Relaxed structures from a DFT study of Mo on Al's site in Al7BN8 (Cm)

They can include metastable forms and reference structures, such as a clean host or a free molecule. Learned potentials proposed many of the starting structures, and made any amorphous part.

A periodic cell (Al41B6MoN48, charge +2, atomic moments summing to 0.9 μB), relaxed in r2SCAN:
96
Lattice="9.7657 0 0.0055 4.8829 -9.1373 0.0027 -0.0177 0 -10.5579" pbc="T T T"
N 12.904 -6.104 -10.539
Al 9.885 -3.055 -10.538
N 8.014 -3.028 -10.539
N 10.375 -7.598 -9.674
Al 12.275 -7.592 -9.655
N 5.501 -7.654 -9.622
Mo 7.499 -7.622 -9.644
Al 2.495 -4.623 -9.639
N 5.501 -4.554 -9.633
N 10.376 -4.595 -9.623
Al 7.371 -4.48 -9.628
Al 2.465 -1.56 -9.622
N 5.471 -1.564 -9.621
Al 7.362 -1.556 -9.636
N 10.37 -1.504 -9.624
N 8.102 -7.26 -7.971
Al 9.963 -7.555 -7.866
Al 4.947 -4.584 -7.858
Al 9.786 -1.571 -7.86
Al 4.958 -7.628 -7.807
N 12.809 -7.508 -7.802
N 3.045 -4.713 -7.8
Al 9.828 -4.549 -7.849
N 7.909 -4.336 -7.787
N 7.892 -1.629 -7.796
Al 4.949 -1.512 -7.839
N 2.994 -1.417 -7.744
N 10.393 -9.111 -7.01
N 5.542 -6.099 -6.988
N 10.631 -6.057 -7.002
B 12.235 -6.071 -6.973
Al 2.482 -3.128 -6.951
N 5.686 -3.041 -7.015
B 7.328 -3.022 -7
N 10.416 -3.048 -6.983
N 0.838 -0.07 -6.977
Al 7.364 -0.001 -6.979
Al 7.36 -5.91 -6.946
B 2.301 -0.424 -6.766
N 12.751 -6.105 -5.389
N 7.856 -3.044 -5.394
N 2.946 -0.076 -5.417
Al 4.875 -6.099 -5.264
N 8.02 -6.097 -5.259
Al 9.9 -6.093 -5.256
Al 5.01 -3.062 -5.255
Al 9.751 -3.057 -5.264
Al 4.872 -0.021 -5.289
N 7.997 -0.011 -5.257
N 3.132 -3.076 -5.243
Al 0.088 -0.022 -5.211
N 10.353 -7.656 -4.374
Al 12.241 -7.658 -4.371
N 5.493 -7.607 -4.361
Al 7.362 -7.594 -4.394
Al 2.49 -4.562 -4.355
N 5.498 -4.605 -4.356
Al 7.375 -4.598 -4.367
N 10.377 -4.551 -4.353
N 5.483 -1.508 -4.367
Al 7.362 -1.501 -4.365
Al 2.481 -1.625 -4.32
N 10.374 -1.565 -4.335
Al 4.947 -7.635 -2.585
Al 9.834 -7.612 -2.596
Al 4.952 -4.556 -2.585
Al 9.841 -4.586 -2.584
Al 4.962 -1.551 -2.589
Al 9.827 -1.529 -2.565
N 12.8 -7.758 -2.529
N 7.908 -7.489 -2.534
N 7.917 -4.698 -2.537
N 3.039 -4.452 -2.513
N 3.044 -1.675 -2.51
N 7.917 -1.401 -2.523
N 5.711 -6.098 -1.75
B 7.323 -6.065 -1.807
Al 2.487 -0.025 -1.777
N 5.709 -0.009 -1.763
B 7.345 -0.01 -1.752
N 10.439 -6.103 -1.741
Al 12.277 -6.108 -1.712
B 2.452 -3.077 -1.713
N 5.544 -3.053 -1.71
N 10.592 -3.058 -1.728
Al 7.381 -3.048 -1.703
N 0.659 -0.006 -1.712
N 7.915 -6.011 -0.189
N 2.984 -3.066 -0.106
N 7.858 -0.009 -0.122
Al 5.024 -6.074 0.004
Al 9.836 -6.063 -0.027
Al 4.884 -3.06 0.001
N 3.178 -0.074 -0.026
Al 5.115 -0.035 -0.006
Al 9.745 -0.039 -0.008

A periodic cell (Al41B6MoN48, charge +3), relaxed in r2SCAN:
96
Lattice="9.7657 0 0.0055 4.8829 -9.1373 0.0027 -0.0177 0 -10.5579" pbc="T T T"
N 12.903 -6.11 -10.511
N 8.015 -3.064 -10.535
Al 9.89 -3.058 -10.54
N 3.139 -0.017 -10.545
Al 5.009 -0.021 -10.55
Al 12.221 -7.652 -9.792
N 5.565 -7.66 -9.699
Al 7.508 -7.646 -9.679
Al 7.351 -1.587 -9.671
N 10.369 -7.589 -9.628
Al 2.469 -4.611 -9.633
N 5.467 -4.554 -9.615
N 10.366 -4.597 -9.614
Al 7.36 -4.541 -9.649
N 5.484 -1.555 -9.634
Al 2.49 -1.487 -9.646
N 10.365 -1.492 -9.621
N 12.981 -7.897 -8.047
Mo 4.994 -7.718 -7.909
Al 4.921 -4.528 -7.856
Al 9.801 -4.531 -7.861
Al 9.753 -1.626 -7.889
Al 4.991 -1.511 -7.862
N 7.937 -7.75 -7.779
Al 9.914 -7.592 -7.837
N 7.891 -4.474 -7.794
N 7.875 -1.751 -7.806
N 3.066 -1.339 -7.777
N 3 -4.66 -7.725
N 10.448 -9.122 -6.988
N 5.502 -6.113 -6.997
Al 7.42 -6.087 -6.963
N 10.616 -6.02 -6.963
N 5.685 -3.057 -6.998
B 7.319 -3.08 -6.988
N 10.416 -3.041 -6.98
Al 7.38 -0.155 -6.963
N 0.708 -0.057 -7
B 2.753 -0.005 -6.981
Al 2.483 -2.954 -6.942
B 12.076 -5.654 -6.747
N 7.892 -9.123 -5.431
N 12.715 -6.012 -5.398
N 7.852 -3.045 -5.401
Al 9.803 -9.127 -5.252
N 12.871 -9.127 -5.25
Al 9.747 -3.038 -5.258
Al 4.847 -6.061 -5.219
N 7.996 -6.082 -5.247
Al 9.861 -6.068 -5.197
N 3.127 -3.019 -5.238
Al 5 -3.032 -5.239
Al 0.072 -0.009 -5.18
N 5.483 -7.578 -4.378
Al 7.375 -7.573 -4.36
Al 12.226 -7.63 -4.362
N 5.49 -4.582 -4.356
Al 7.371 -4.585 -4.351
N 10.388 -1.541 -4.356
N 10.365 -7.618 -4.349
Al 2.472 -4.463 -4.294
N 10.367 -4.523 -4.33
Al 2.502 -1.536 -4.349
N 5.489 -1.492 -4.349
Al 7.362 -1.502 -4.349
Al 4.949 -7.62 -2.584
Al 9.84 -7.601 -2.563
Al 9.828 -4.577 -2.553
Al 4.959 -4.542 -2.573
Al 4.954 -1.536 -2.568
Al 9.844 -1.525 -2.579
N 12.805 -7.729 -2.537
N 7.92 -7.488 -2.525
N 7.914 -4.706 -2.516
N 3.045 -4.428 -2.491
N 3.039 -1.649 -2.512
N 7.927 -1.407 -2.533
N 5.714 -6.091 -1.752
B 7.338 -0.03 -1.759
N 5.553 -9.134 -1.741
B 7.345 -6.09 -1.745
N 10.434 -6.089 -1.703
Al 12.271 -6.084 -1.704
Al 7.386 -3.053 -1.701
B 2.453 -3.041 -1.709
N 5.547 -3.044 -1.703
N 10.597 -3.042 -1.726
Al 2.51 -0.001 -1.713
N 5.712 0 -1.744
N 7.869 -0.046 -0.183
N 7.872 -6.089 -0.115
N 2.977 -3.053 -0.084
Al 9.747 -0.075 -0.069
Al 9.773 -6.075 -0.001
Al 5.02 -6.045 -0.031
Al 4.872 -3.045 0.001

A periodic cell (Al41B6MoN48, charge +1, atomic moments summing to 1.8 μB), relaxed in r2SCAN:
96
Lattice="9.7657 0 0.0055 4.8829 -9.1373 0.0027 -0.0177 0 -10.5579" pbc="T T T"
N 12.89 -6.089 -10.533
N 8.012 -3.037 -10.529
Al 9.888 -3.047 -10.531
N 3.138 -0.013 -10.548
Al 5.013 -0.005 -10.543
N 5.528 -7.64 -9.772
Al 7.431 -7.636 -9.707
Al 12.23 -7.572 -9.655
N 10.345 -7.585 -9.629
Al 2.479 -4.599 -9.647
N 10.369 -4.591 -9.629
N 5.485 -4.544 -9.633
Al 7.371 -4.529 -9.649
Al 7.357 -1.555 -9.646
Al 2.491 -1.488 -9.641
N 5.484 -1.548 -9.631
N 10.366 -1.485 -9.621
Mo 5.101 -7.672 -7.856
Al 9.802 -7.618 -7.854
Al 9.833 -4.571 -7.855
Al 4.923 -4.524 -7.866
Al 9.799 -1.609 -7.858
Al 4.963 -1.505 -7.854
N 7.823 -7.733 -7.808
N 12.767 -7.455 -7.794
N 3.021 -4.691 -7.798
N 7.914 -4.429 -7.804
N 7.904 -1.644 -7.797
N 3.049 -1.405 -7.785
N 10.408 -9.119 -6.992
Al 12.253 -9.13 -6.972
N 10.573 -6.096 -7.009
B 12.207 -6.069 -6.989
Al 7.408 -6.047 -6.962
Al 2.493 -3.054 -6.97
N 10.421 -3.074 -6.98
N 5.705 -3.032 -7.007
B 7.328 -3.038 -6.986
N 5.541 -5.994 -6.936
N 0.879 -0.146 -6.934
B 2.494 -0.094 -6.948
N 12.733 -6.087 -5.384
N 7.86 -3.045 -5.399
N 2.997 -0.016 -5.395
N 3.135 -3.052 -5.25
Al 9.757 -3.061 -5.266
Al 4.892 -0.002 -5.264
N 8.012 -0.001 -5.252
Al 4.848 -6.069 -5.222
N 8.023 -6.091 -5.246
Al 9.902 -6.092 -5.244
Al 5.01 -3.04 -5.25
Al 0.105 -0.033 -5.19
N 5.498 -7.592 -4.371
Al 7.386 -7.587 -4.367
Al 12.251 -7.645 -4.355
Al 7.382 -4.598 -4.358
Al 2.486 -4.533 -4.356
Al 2.503 -1.569 -4.353
N 5.498 -1.498 -4.35
Al 7.372 -1.498 -4.36
N 10.377 -7.641 -4.348
N 5.502 -4.58 -4.346
N 10.376 -4.547 -4.344
N 10.385 -1.574 -4.338
Al 4.961 -7.626 -2.583
Al 9.838 -7.602 -2.573
Al 9.839 -4.58 -2.569
Al 4.955 -4.541 -2.577
Al 4.96 -1.533 -2.572
Al 9.839 -1.531 -2.571
N 12.81 -7.741 -2.517
N 7.921 -7.489 -2.523
N 7.923 -4.693 -2.519
N 3.041 -4.44 -2.516
N 3.044 -1.657 -2.518
N 7.924 -1.397 -2.518
N 5.713 -6.083 -1.761
N 10.597 -9.134 -1.736
B 12.218 -9.136 -1.726
B 7.346 -6.082 -1.738
N 10.431 -6.092 -1.714
Al 12.268 -6.091 -1.705
B 2.46 -3.048 -1.715
N 5.549 -3.041 -1.706
Al 7.389 -3.045 -1.698
N 10.596 -3.049 -1.724
N 0.668 -0.009 -1.742
Al 2.509 -0.008 -1.714
N 12.743 -9.134 -0.11
N 7.878 -6.074 -0.133
N 2.984 -3.045 -0.109
Al 9.775 -6.078 -0.003
Al 5.007 -6.05 -0.029
Al 4.881 -3.038 0.003
Al 9.745 -0.037 -0.049

A periodic cell (Al41B6MoN48, charge -1), relaxed in r2SCAN:
96
Lattice="9.7657 0 0.0055 4.8829 -9.1373 0.0027 -0.0177 0 -10.5579" pbc="T T T"
Al 9.783 -6.096 -10.536
N 12.91 -6.111 -10.501
N 8.008 -3.061 -10.533
Al 4.857 -3.046 -10.542
Al 9.883 -3.044 -10.507
N 3.157 -0.018 -10.532
Al 5.037 -0.008 -10.534
N 5.611 -7.658 -9.788
Al 7.473 -7.645 -9.645
N 10.397 -7.599 -9.632
Al 12.333 -7.637 -9.561
Al 2.481 -4.611 -9.612
N 10.366 -4.593 -9.611
N 5.481 -4.548 -9.629
Al 7.364 -4.548 -9.633
N 5.494 -1.56 -9.634
Al 7.37 -1.569 -9.638
Al 2.482 -1.481 -9.614
N 10.352 -1.482 -9.609
Mo 4.841 -7.803 -7.987
N 7.957 -7.746 -7.782
Al 9.921 -7.601 -7.828
N 2.999 -4.611 -7.777
Al 4.903 -4.58 -7.845
N 7.876 -4.487 -7.791
Al 9.79 -4.532 -7.833
N 7.843 -1.781 -7.779
Al 4.993 -1.509 -7.844
Al 9.736 -1.499 -7.826
N 3.08 -1.383 -7.782
N 12.572 -7.261 -7.681
Al 12.378 -9.108 -7.061
N 5.459 -6.08 -6.963
Al 7.331 -6.128 -6.973
N 10.52 -6.013 -6.957
N 5.67 -3.067 -6.999
B 7.294 -3.078 -7.011
Al 2.468 -2.995 -6.968
N 10.388 -3.02 -6.983
N 0.957 -0.105 -6.953
B 2.528 -0.018 -6.973
N 5.6 -0.003 -6.99
B 12.153 -6.004 -6.94
N 7.914 -9.135 -5.364
N 7.849 -3.065 -5.383
Al 9.805 -9.135 -5.278
N 12.913 -9.13 -5.262
N 12.715 -6.041 -5.323
Al 4.991 -3.05 -5.251
Al 9.745 -3.042 -5.266
Al 4.842 -6.086 -5.25
N 7.983 -6.095 -5.24
Al 9.858 -6.071 -5.225
N 3.114 -3.034 -5.235
Al 0.136 -0.009 -5.241
Al 7.38 -7.59 -4.351
Al 12.257 -7.634 -4.371
Al 7.359 -4.602 -4.355
N 5.5 -1.504 -4.354
Al 7.378 -1.496 -4.39
N 5.498 -7.593 -4.349
N 10.378 -7.626 -4.349
N 5.481 -4.587 -4.336
Al 2.473 -4.514 -4.325
N 10.357 -4.527 -4.322
N 10.386 -1.553 -4.338
Al 2.502 -1.543 -4.349
Al 4.956 -7.636 -2.573
Al 9.842 -7.605 -2.571
Al 4.949 -4.552 -2.567
Al 4.954 -1.539 -2.579
Al 9.834 -1.525 -2.572
N 12.806 -7.742 -2.525
N 7.925 -7.493 -2.505
N 7.92 -4.705 -2.51
Al 9.834 -4.579 -2.549
N 3.034 -4.438 -2.484
N 3.04 -1.653 -2.505
N 7.918 -1.423 -2.546
N 5.695 -0.006 -1.754
N 5.714 -6.086 -1.746
B 7.353 -6.093 -1.718
N 10.438 -6.095 -1.702
Al 12.278 -6.111 -1.674
B 2.456 -3.051 -1.692
Al 7.383 -3.051 -1.7
N 5.541 -3.045 -1.701
N 10.586 -3.047 -1.707
N 0.656 -0.018 -1.722
Al 2.498 -0.007 -1.684
B 7.326 -0.023 -1.734
N 7.823 -0.042 -0.207
N 7.901 -6.085 -0.121
N 2.973 -3.046 -0.096
Al 5.035 -6.078 0
Al 9.705 -0.013 -0.01

A periodic cell (Al41B6MoN48, charge -1, atomic moments summing to 1.6 μB), relaxed in r2SCAN:
96
Lattice="9.7657 0 0.0055 4.8829 -9.1373 0.0027 -0.0177 0 -10.5579" pbc="T T T"
N 12.897 -6.099 -10.529
N 8.012 -3.058 -10.54
Al 9.891 -3.057 -10.523
Al 4.868 -3.043 -10.549
N 3.137 -0.011 -10.531
Al 5.011 -0.011 -10.543
Al 9.711 -0.033 -10.525
N 5.554 -7.628 -9.769
Al 7.432 -7.641 -9.643
N 10.362 -7.594 -9.649
Al 12.246 -7.609 -9.644
Al 2.484 -4.603 -9.63
N 10.37 -4.602 -9.626
N 5.482 -4.541 -9.629
Al 7.366 -4.544 -9.635
N 5.492 -1.552 -9.642
Al 7.373 -1.569 -9.635
Al 2.493 -1.494 -9.623
N 10.388 -1.525 -9.633
Mo 4.795 -7.816 -7.952
Al 9.733 -1.438 -7.863
N 7.955 -7.745 -7.791
Al 9.897 -7.606 -7.839
N 12.595 -7.294 -7.75
N 3.01 -4.628 -7.791
Al 4.928 -4.593 -7.838
N 7.896 -4.487 -7.802
Al 9.802 -4.518 -7.847
N 7.835 -1.807 -7.78
Al 4.993 -1.514 -7.849
N 3.084 -1.381 -7.787
Al 7.487 -0.017 -7.081
Al 7.366 -6.117 -6.972
N 10.536 -6.021 -6.985
B 12.165 -6.008 -6.987
N 5.673 -3.069 -7.003
B 7.301 -3.087 -7.018
Al 2.47 -2.994 -6.982
N 10.39 -2.995 -7.006
B 2.529 -0.017 -6.963
N 5.6 0 -7.002
N 5.538 -6.062 -6.941
N 0.96 -0.092 -6.909
N 7.928 -9.136 -5.366
N 12.734 -6.056 -5.369
N 7.857 -3.068 -5.386
Al 9.817 -9.135 -5.283
N 12.924 -9.132 -5.28
Al 4.872 -6.086 -5.258
Al 5.001 -3.05 -5.257
Al 9.756 -3.035 -5.285
N 8.012 -6.098 -5.237
Al 9.88 -6.074 -5.24
N 3.123 -3.034 -5.25
Al 0.148 -0.011 -5.223
Al 7.389 -7.589 -4.355
N 10.395 -7.628 -4.358
Al 12.273 -7.637 -4.386
Al 7.369 -4.605 -4.362
Al 2.488 -4.521 -4.355
Al 2.509 -1.546 -4.355
N 5.513 -1.503 -4.36
Al 7.391 -1.498 -4.393
N 5.505 -7.591 -4.337
N 5.489 -4.584 -4.337
N 10.374 -4.528 -4.344
N 10.393 -1.557 -4.33
Al 4.959 -7.636 -2.563
Al 9.846 -7.606 -2.583
Al 9.841 -4.578 -2.572
Al 4.956 -4.549 -2.575
Al 4.963 -1.535 -2.585
Al 9.841 -1.523 -2.565
N 12.808 -7.739 -2.532
N 7.929 -7.494 -2.509
N 7.926 -4.704 -2.516
N 3.041 -4.437 -2.508
N 3.047 -1.65 -2.512
N 7.924 -1.412 -2.542
N 5.7 -0.002 -1.753
N 5.713 -6.081 -1.747
B 7.351 -6.089 -1.722
N 10.435 -6.093 -1.716
Al 12.274 -6.099 -1.703
B 2.463 -3.052 -1.707
N 10.594 -3.054 -1.721
N 5.548 -3.042 -1.708
Al 7.389 -3.049 -1.707
N 0.654 -0.016 -1.705
Al 2.495 -0.006 -1.689
B 7.335 -0.013 -1.729
N 7.833 -0.022 -0.189
N 7.885 -6.086 -0.125
N 2.99 -3.051 -0.114
Al 5.024 -6.06 -0.005
Al 9.78 -6.088 0.003

A periodic cell (Al41B6MoN48, charge -3, atomic moments summing to 1.7 μB), relaxed in r2SCAN:
96
Lattice="9.7657 0 0.0055 4.8829 -9.1373 0.0027 -0.0177 0 -10.5579" pbc="T T T"
Al 14.573 -9.109 -10.461
Al 5.035 -6.115 -10.52
Al 9.789 -6.1 -10.546
N 12.911 -6.123 -10.519
Al 4.882 -3.043 -10.543
N 8.016 -3.045 -10.531
Al 9.892 -3.046 -10.519
N 3.182 -0.027 -10.535
N 5.668 -7.638 -9.762
N 10.403 -7.606 -9.664
N 5.533 -1.555 -9.65
Al 7.47 -7.658 -9.613
Al 12.318 -7.705 -9.613
Al 2.495 -4.626 -9.619
N 10.378 -4.599 -9.622
N 5.486 -4.543 -9.637
Al 7.37 -4.542 -9.637
Al 2.498 -1.491 -9.623
Al 7.433 -1.5 -9.61
N 10.394 -1.522 -9.64
Mo 4.543 -7.813 -7.956
Al 5.021 -1.526 -7.862
Al 9.739 -1.386 -7.863
N 8.049 -7.751 -7.777
Al 10.021 -7.579 -7.827
N 2.997 -4.593 -7.779
Al 4.92 -4.615 -7.845
N 7.888 -4.515 -7.805
Al 9.78 -4.484 -7.845
N 7.833 -1.878 -7.751
N 3.128 -1.401 -7.812
N 12.432 -7.197 -7.679
Al 7.491 -0.075 -7.086
B 7.432 -9.13 -7.001
Al 7.352 -6.163 -6.987
N 5.534 -6.066 -6.966
N 5.666 -3.09 -7.002
B 7.297 -3.131 -7.025
Al 2.465 -2.965 -6.987
N 10.385 -2.968 -7.004
N 1.039 -0.081 -6.969
N 5.609 -0.023 -6.994
N 10.485 -5.94 -6.937
B 12.105 -5.945 -6.937
N 7.853 -3.097 -5.372
Al 5.012 -9.106 -5.335
N 7.948 -9.133 -5.346
Al 4.86 -6.103 -5.295
N 12.717 -6.021 -5.332
Al 4.985 -3.063 -5.263
Al 9.749 -3.018 -5.284
Al 4.939 -0.001 -5.288
N 8.001 -0.017 -5.254
N 7.984 -6.103 -5.228
Al 9.844 -6.053 -5.22
N 3.107 -3.022 -5.243
Al 7.376 -7.602 -4.355
N 10.385 -7.614 -4.365
Al 12.265 -7.631 -4.404
Al 7.349 -4.615 -4.353
Al 2.488 -1.524 -4.363
N 5.501 -1.521 -4.365
Al 7.38 -1.522 -4.401
N 10.375 -1.521 -4.355
N 5.498 -7.594 -4.347
N 5.47 -4.595 -4.334
Al 2.478 -4.504 -4.332
N 10.362 -4.508 -4.324
N 12.809 -7.731 -2.567
Al 4.96 -7.645 -2.571
Al 9.842 -7.607 -2.59
Al 4.955 -4.562 -2.564
Al 9.836 -4.572 -2.557
Al 4.946 -1.544 -2.596
Al 9.836 -1.504 -2.579
N 7.922 -1.441 -2.577
N 7.928 -7.496 -2.504
N 7.922 -4.702 -2.508
N 3.039 -4.437 -2.493
N 3.035 -1.651 -2.512
N 5.688 -0.011 -1.792
B 7.338 -0.036 -1.784
N 5.716 -6.087 -1.738
B 7.355 -6.095 -1.701
N 10.443 -6.095 -1.719
Al 12.288 -6.118 -1.689
B 2.464 -3.052 -1.698
N 5.547 -3.044 -1.712
Al 7.392 -3.042 -1.696
N 10.592 -3.046 -1.722
N 0.647 -0.014 -1.693
Al 2.486 -0.003 -1.667
N 7.821 -0.043 -0.319
N 7.919 -6.079 -0.129
N 2.998 -3.058 -0.113
Al 5.07 -0.017 0.004

A periodic cell (Al41B6MoN48, charge -2, atomic moments summing to 0.9 μB), relaxed in r2SCAN:
96
Lattice="9.7657 0 0.0055 4.8829 -9.1373 0.0027 -0.0177 0 -10.5579" pbc="T T T"
Al 5.035 -0.011 -10.551
Al 14.557 -9.129 -10.477
Al 5.021 -6.076 -10.548
Al 9.786 -6.101 -10.545
N 12.908 -6.124 -10.513
Al 9.893 -3.05 -10.518
Al 4.877 -3.04 -10.547
N 8.015 -3.047 -10.538
N 3.156 -0.011 -10.529
N 5.603 -7.618 -9.765
Al 12.317 -7.697 -9.605
Al 7.446 -7.641 -9.626
N 10.397 -7.606 -9.649
Al 2.492 -4.621 -9.621
N 10.375 -4.601 -9.623
N 5.487 -4.538 -9.635
Al 7.372 -4.539 -9.638
N 5.51 -1.551 -9.645
Al 2.492 -1.49 -9.624
Al 7.408 -1.521 -9.626
N 10.389 -1.52 -9.636
Mo 4.67 -7.832 -7.977
Al 4.996 -1.52 -7.858
Al 9.726 -1.425 -7.866
N 7.989 -7.75 -7.778
Al 9.947 -7.594 -7.836
N 3.006 -4.606 -7.781
Al 4.925 -4.605 -7.845
N 7.894 -4.503 -7.804
Al 9.795 -4.507 -7.844
N 7.832 -1.854 -7.761
N 3.089 -1.383 -7.794
N 12.531 -7.23 -7.696
Al 7.481 -0.047 -7.116
B 7.402 -9.126 -6.976
N 5.535 -6.07 -6.963
Al 7.357 -6.137 -6.977
N 10.518 -5.988 -6.961
N 5.667 -3.08 -7.005
B 7.3 -3.114 -7.023
Al 2.467 -2.98 -6.981
N 10.387 -2.986 -7.002
N 5.599 -0.011 -7.003
B 12.149 -5.973 -6.947
N 0.962 -0.082 -6.931
N 7.925 -9.131 -5.355
N 7.857 -3.083 -5.379
Al 9.811 -9.133 -5.29
N 12.92 -9.132 -5.296
Al 4.874 -6.09 -5.277
N 12.733 -6.032 -5.342
Al 4.995 -3.055 -5.262
Al 9.753 -3.032 -5.281
N 7.998 -6.098 -5.232
Al 9.864 -6.064 -5.231
N 3.116 -3.027 -5.243
Al 0.149 -0.004 -5.247
Al 7.383 -7.59 -4.351
N 10.391 -7.622 -4.366
Al 12.272 -7.631 -4.404
Al 7.363 -4.606 -4.354
Al 2.502 -1.538 -4.353
N 5.507 -1.506 -4.37
Al 7.388 -1.502 -4.417
N 5.503 -7.591 -4.339
N 5.484 -4.587 -4.337
Al 2.485 -4.512 -4.336
N 10.37 -4.521 -4.331
N 10.388 -1.548 -4.332
N 12.807 -7.735 -2.563
Al 4.957 -7.64 -2.562
Al 9.845 -7.606 -2.589
Al 4.957 -4.555 -2.569
Al 9.842 -4.577 -2.56
Al 4.954 -1.539 -2.595
Al 9.837 -1.514 -2.562
N 7.921 -1.428 -2.582
N 7.928 -7.494 -2.506
N 7.927 -4.702 -2.51
N 3.042 -4.44 -2.494
N 3.041 -1.65 -2.509
N 5.685 -0.008 -1.782
B 7.331 -0.032 -1.776
N 5.718 -6.082 -1.744
B 7.358 -6.091 -1.71
N 10.442 -6.097 -1.715
Al 12.285 -6.118 -1.688
B 2.465 -3.054 -1.698
N 10.594 -3.051 -1.718
N 5.549 -3.041 -1.713
Al 7.392 -3.041 -1.705
N 0.646 -0.014 -1.69
Al 2.487 -0.004 -1.675
N 7.813 -0.044 -0.299
N 7.907 -6.083 -0.126
N 2.995 -3.055 -0.111

A periodic cell (Al41B6MoN48, charge -2, atomic moments summing to 2.5 μB), relaxed in r2SCAN:
96
Lattice="9.7657 0 0.0055 4.8829 -9.1373 0.0027 -0.0177 0 -10.5579" pbc="T T T"
Al 5.023 -6.106 -10.533
N 12.901 -6.113 -10.525
N 8.015 -3.052 -10.534
Al 9.892 -3.056 -10.524
Al 4.88 -3.048 -10.545
N 3.166 -0.029 -10.535
Al 5.032 -0.019 -10.548
Al 9.723 -0.01 -10.509
N 5.63 -7.653 -9.766
N 10.374 -7.602 -9.658
Al 7.453 -7.662 -9.621
Al 12.266 -7.644 -9.625
Al 2.489 -4.615 -9.626
N 10.372 -4.603 -9.624
N 5.481 -4.549 -9.631
Al 7.365 -4.546 -9.636
N 5.521 -1.557 -9.645
Al 2.498 -1.499 -9.627
Al 7.411 -1.536 -9.618
N 10.393 -1.529 -9.643
Mo 4.627 -7.768 -7.949
Al 5.001 -1.525 -7.858
Al 9.747 -1.415 -7.873
N 8.009 -7.752 -7.78
Al 9.958 -7.588 -7.831
N 2.997 -4.61 -7.785
Al 4.92 -4.601 -7.839
N 7.887 -4.501 -7.803
Al 9.783 -4.496 -7.847
N 7.841 -1.844 -7.755
N 3.107 -1.399 -7.807
N 12.463 -7.234 -7.704
Al 7.458 -0.048 -7.093
Al 7.36 -6.146 -6.977
N 10.491 -5.968 -6.954
B 12.112 -5.963 -6.961
N 5.67 -3.078 -7.001
B 7.3 -3.114 -7.017
Al 2.468 -2.98 -6.985
N 10.389 -2.979 -7.007
N 1.004 -0.074 -6.962
B 2.535 -0.006 -6.997
N 5.589 -0.016 -6.997
N 5.537 -6.054 -6.944
N 7.932 -9.136 -5.354
N 12.721 -6.034 -5.351
N 7.856 -3.084 -5.375
Al 5.041 -9.126 -5.288
Al 4.864 -6.087 -5.271
Al 4.996 -3.054 -5.257
Al 9.753 -3.027 -5.286
Al 4.928 0.001 -5.285
N 8.033 -0.003 -5.289
N 7.995 -6.1 -5.228
Al 9.857 -6.061 -5.224
N 3.117 -3.028 -5.247
Al 7.383 -7.595 -4.353
N 10.392 -7.623 -4.362
Al 12.273 -7.635 -4.402
Al 7.358 -4.61 -4.354
Al 2.501 -1.536 -4.359
N 5.513 -1.508 -4.362
Al 7.393 -1.504 -4.402
N 5.502 -7.59 -4.344
N 5.479 -4.586 -4.33
Al 2.483 -4.511 -4.341
N 10.368 -4.516 -4.332
N 10.386 -1.538 -4.347
N 12.812 -7.736 -2.553
Al 4.963 -7.64 -2.57
Al 9.849 -7.608 -2.585
Al 4.957 -4.557 -2.563
Al 9.839 -4.576 -2.564
Al 4.961 -1.54 -2.59
Al 9.843 -1.515 -2.577
N 7.928 -1.422 -2.558
N 7.932 -7.497 -2.505
N 7.925 -4.703 -2.508
N 3.042 -4.437 -2.5
N 3.046 -1.653 -2.514
N 5.702 -0.007 -1.767
B 7.345 -0.022 -1.751
N 5.715 -6.087 -1.739
B 7.354 -6.094 -1.706
N 10.44 -6.094 -1.717
Al 12.283 -6.109 -1.698
B 2.467 -3.054 -1.703
N 10.595 -3.05 -1.723
N 5.551 -3.043 -1.708
Al 7.393 -3.044 -1.701
N 0.658 -0.016 -1.708
Al 2.498 -0.006 -1.679
N 7.841 -0.026 -0.243
N 7.9 -6.085 -0.123
N 2.998 -3.059 -0.115
Al 9.789 -6.096 0.006
